Relaxed crystal structures

AlSiTe (P-3m1), relaxed in r2SCAN:
{"group": "P-3m1", "cell": {"a": 3.99, "c": 12.186}, "sites": [["Si", "2d", "1/3", "2/3", 0.0306], ["Al", "2d", "1/3", "2/3", 0.2317], ["Te", "2d", "1/3", "2/3", 0.6613]]}
